Relaxed point defects in Si2BP (I212121)

Each is one defect in a periodic cell, named by the atoms that it adds and removes. Nearby atoms may have rearranged, and its site needn't be the most stable one. Unless it was free, the lattice is the bulk crystal's, which may come from another functional.

P in place of one Si atom (B32P33Si63, charge +1), relaxed in r2SCAN:
128
Lattice="0 -9.9664 -9.8856 0 9.9664 -9.8856 9.9971 0 -9.8856" pbc="T T T"
Si 9.99 1.252 -28.405
Si 9.983 -1.258 -25.974
B 7.496 1.242 -25.897
P 8.752 0.227 -24.715
B 9.993 -3.733 -23.519
Si 7.491 -1.256 -23.45
Si 7.498 3.735 -23.459
Si 9.018 -2.482 -22.242
Si 5.974 -0.005 -22.237
Si 9.017 2.5 -22.247
Si 7.499 -3.736 -21.035
Si 7.5 1.247 -21.037
B 5.001 3.741 -20.957
B 4.987 -1.247 -20.942
P 8.747 -5.208 -19.769
P 6.25 -2.268 -19.769
P 3.737 -0.2 -19.756
P 8.744 -0.224 -19.772
P 6.256 2.72 -19.777
P 8.743 4.755 -19.777
B 7.503 -6.237 -18.574
B 7.498 -1.247 -18.573
B 7.498 3.737 -18.573
Si 4.995 -3.737 -18.523
B 2.468 -1.223 -18.529
Si 5.014 1.252 -18.515
Si 4.997 6.233 -18.516
Si 9.995 6.212 -18.518
Si 8.481 -7.482 -17.281
Si 6.516 -4.976 -17.299
Si 3.484 -2.5 -17.288
Si 8.48 -2.5 -17.301
P 1.456 0.008 -17.296
Si 6.525 0.01 -17.301
Si 3.491 2.49 -17.316
Si 8.48 2.483 -17.303
Si 6.517 4.995 -17.309
Si 8.476 7.46 -17.325
Si 4.998 -6.232 -16.096
Si 5.012 -1.249 -16.096
B 2.473 1.228 -16.059
Si 4.999 3.742 -16.082
B 2.504 -3.742 -16.014
B 7.499 -3.738 -16.016
B 7.499 1.249 -16.012
B 2.502 6.232 -16.011
B 7.502 6.234 -16.009
P 6.245 -7.7 -14.827
P 3.755 -4.764 -14.829
P 8.748 -4.757 -14.828
P 1.262 -2.712 -14.833
P 6.25 -2.719 -14.828
P 3.742 0.203 -14.845
P 8.75 0.225 -14.829
P 1.233 2.266 -14.837
P 6.246 2.269 -14.829
P 3.751 5.209 -14.826
P 8.751 5.205 -14.829
P 6.244 7.252 -14.825
B 4.997 -8.723 -13.63
Si 2.5 -6.233 -13.575
B 5 -3.739 -13.632
Si 2.5 -1.248 -13.564
Si 7.499 -1.246 -13.574
B 0 1.242 -13.631
B 4.987 1.248 -13.642
B 9.996 1.245 -13.63
Si 2.505 3.737 -13.575
Si 7.499 3.736 -13.568
B 4.997 6.229 -13.623
Si 2.498 8.719 -13.572
Si 4.025 -7.461 -12.362
Si 0.987 -4.993 -12.358
Si 5.982 -4.991 -12.361
Si 4.023 -2.486 -12.36
Si 9.017 -2.483 -12.36
Si 0.981 -0.008 -12.357
Si 5.974 -0.013 -12.367
Si 4.017 2.5 -12.361
Si 9.019 2.499 -12.358
Si 0.978 4.975 -12.359
Si 5.981 4.975 -12.356
Si 4.015 7.486 -12.354
Si 2.504 -8.716 -11.162
Si 2.499 -3.731 -11.151
Si 7.498 -3.736 -11.153
Si 2.5 1.248 -11.151
Si 7.493 1.255 -11.156
B 0 -6.236 -11.063
B 0 -1.244 -11.07
B 4.997 -1.243 -11.073
B 0.002 3.735 -11.072
B 4.998 3.738 -11.072
Si 2.504 6.232 -11.146
B 0 8.723 -11.072
P 1.273 -7.255 -9.88
P 3.75 -5.201 -9.891
P 1.252 -2.266 -9.887
P 6.249 -2.268 -9.892
P 3.744 -0.224 -9.888
P 8.747 -0.23 -9.884
P 1.253 2.714 -9.887
P 6.249 2.713 -9.888
P 3.744 4.759 -9.887
P 1.236 7.7 -9.878
B 2.507 -6.22 -8.687
B 2.498 -1.246 -8.688
B 7.493 -1.244 -8.69
B 2.499 3.736 -8.688
Si 0.001 -3.736 -8.629
Si 0 1.244 -8.63
Si 4.996 1.243 -8.631
Si 1.524 -4.969 -7.416
Si 3.479 -2.498 -7.416
Si 1.52 0.009 -7.416
Si 6.512 0.008 -7.416
Si 3.478 2.481 -7.417
Si 1.521 4.988 -7.415
Si 0.001 -6.213 -6.206
Si 0 -1.243 -6.208
Si 4.997 -1.245 -6.205
Si 0.001 3.736 -6.207
B 2.499 1.245 -6.127
P 1.247 -2.714 -4.943
P 3.75 0.223 -4.943
P 1.247 2.265 -4.943
B 0 -3.737 -3.745
Si 0.981 -0.007 -2.474

Si in place of one P atom (B32P31Si65, charge -1), relaxed in r2SCAN:
128
Lattice="0 -9.9664 -9.8856 0 9.9664 -9.8856 9.9971 0 -9.8856" pbc="T T T"
Si 9.992 1.24 -28.412
B 7.494 1.251 -25.896
P 8.75 0.224 -24.72
Si 7.499 -1.246 -23.46
Si 7.495 3.735 -23.459
Si 9.015 -2.484 -22.247
Si 5.978 -0.011 -22.247
Si 9.013 2.499 -22.246
B 9.96 -6.187 -20.978
Si 7.493 -3.732 -21.029
B 5.005 -1.254 -20.954
Si 7.493 1.247 -21.038
B 4.992 3.732 -20.957
B 9.994 8.722 -20.954
P 8.733 -5.197 -19.782
P 6.252 -2.271 -19.772
P 3.753 -0.235 -19.784
P 8.743 -0.223 -19.773
P 6.247 2.711 -19.771
P 8.744 4.759 -19.772
B 7.498 -6.232 -18.571
B 2.501 -1.247 -18.573
B 7.497 -1.247 -18.571
B 7.496 3.734 -18.573
Si 4.999 -3.739 -18.511
Si 4.987 1.24 -18.516
Si 9.996 1.243 -18.514
Si 5 6.229 -18.528
Si 8.48 -7.502 -17.304
Si 6.518 -4.979 -17.301
Si 3.479 -2.501 -17.301
Si 8.483 -2.502 -17.302
Si 1.508 0.007 -17.304
Si 6.514 0.01 -17.303
Si 3.481 2.497 -17.303
Si 8.479 2.481 -17.301
Si 6.513 4.992 -17.304
Si 8.48 7.466 -17.302
Si 4.998 -6.228 -16.089
Si 0.009 -1.245 -16.097
Si 4.998 -1.246 -16.094
Si 9.996 -1.245 -16.089
Si 5.002 3.727 -16.093
B 2.5 -3.739 -16.011
B 7.498 -3.738 -16.013
B 2.498 1.247 -16.021
B 7.498 1.243 -16.012
B 2.495 6.237 -16.006
B 7.498 6.226 -16.015
P 6.245 -7.702 -14.83
P 3.746 -4.767 -14.822
P 8.753 -4.766 -14.833
P 1.244 -2.714 -14.832
P 6.244 -2.717 -14.826
P 3.749 0.222 -14.833
P 8.752 0.224 -14.823
P 1.247 2.27 -14.834
P 6.245 2.266 -14.829
P 3.75 5.205 -14.832
P 8.75 5.204 -14.829
P 6.244 7.25 -14.831
B 5.003 -8.72 -13.636
Si 2.494 -6.234 -13.554
B 0.002 -3.731 -13.639
B 4.996 -3.741 -13.626
B 9.995 -3.74 -13.631
Si 2.499 -1.25 -13.573
Si 7.498 -1.248 -13.568
B -0.001 1.246 -13.632
B 4.997 1.241 -13.63
Si 2.499 3.734 -13.575
Si 7.492 3.724 -13.574
B 4.996 6.225 -13.632
Si 2.49 8.716 -13.569
Si 4.018 -7.488 -12.359
Si 0.96 -4.984 -12.363
Si 5.977 -4.998 -12.355
Si 4.013 -2.486 -12.354
Si 9.018 -2.484 -12.356
Si 0.982 -0.009 -12.361
Si 5.984 -0.006 -12.354
Si 4.017 2.5 -12.36
Si 9.018 2.516 -12.354
Si 0.983 4.973 -12.36
Si 5.982 4.975 -12.36
Si 4.018 7.482 -12.36
Si 7.495 -3.736 -11.152
Si 2.5 1.245 -11.152
Si 2.498 6.232 -11.15
Si 2.508 -8.729 -11.139
Si 2.493 -3.745 -11.15
B -0.001 -1.246 -11.072
B 4.999 -1.246 -11.071
Si 7.508 1.246 -11.147
B 0 3.737 -11.072
B 4.998 3.738 -11.072
Si 1.255 -7.205 -9.889
P 3.749 -5.203 -9.875
P 1.25 -2.271 -9.886
P 6.251 -2.271 -9.883
P 3.746 -0.224 -9.885
P 8.738 -0.231 -9.873
P 1.252 2.711 -9.887
P 6.252 2.714 -9.887
P 3.745 4.76 -9.886
P 1.251 7.699 -9.886
B 2.536 -6.19 -8.658
B 7.492 -1.253 -8.691
B 2.496 -1.247 -8.686
B 2.498 3.735 -8.686
Si 0.001 -3.746 -8.628
Si 5.001 1.244 -8.629
Si 0 6.228 -8.629
Si 1.538 -4.966 -7.412
Si 3.481 -2.504 -7.418
Si 1.517 0.008 -7.414
Si 6.521 0.008 -7.416
Si 3.483 2.482 -7.414
Si 1.517 4.991 -7.414
Si 0.003 -6.23 -6.224
Si 4.997 -1.244 -6.211
Si -0.001 3.737 -6.206
B 2.498 1.247 -6.125
P 1.248 -2.714 -4.941
P 3.751 0.221 -4.942
P 1.246 2.27 -4.937
B 0 1.247 -3.734
Si 0.993 -0.009 -2.469
